Relaxed crystal structures

CrCo (P4/mmm), relaxed in r2SCAN:
{"group": "P4/mmm", "cell": {"a": 2.638, "c": 3.414}, "sites": [["Cr", "1a", 0, 0, 0], ["Co", "1d", 0.5, 0.5, 0.5]]}

VGa (P4/mmm), relaxed in r2SCAN:
{"group": "P4/mmm", "cell": {"a": 2.726, "c": 3.866}, "sites": [["V", "1a", 0, 0, 0], ["Ga", "1d", 0.5, 0.5, 0.5]]}

GdPb (P4/mmm), relaxed in r2SCAN:
{"group": "P4/mmm", "cell": {"a": 3.53, "c": 4.552}, "sites": [["Gd", "1a", 0, 0, 0], ["Pb", "1d", 0.5, 0.5, 0.5]]}
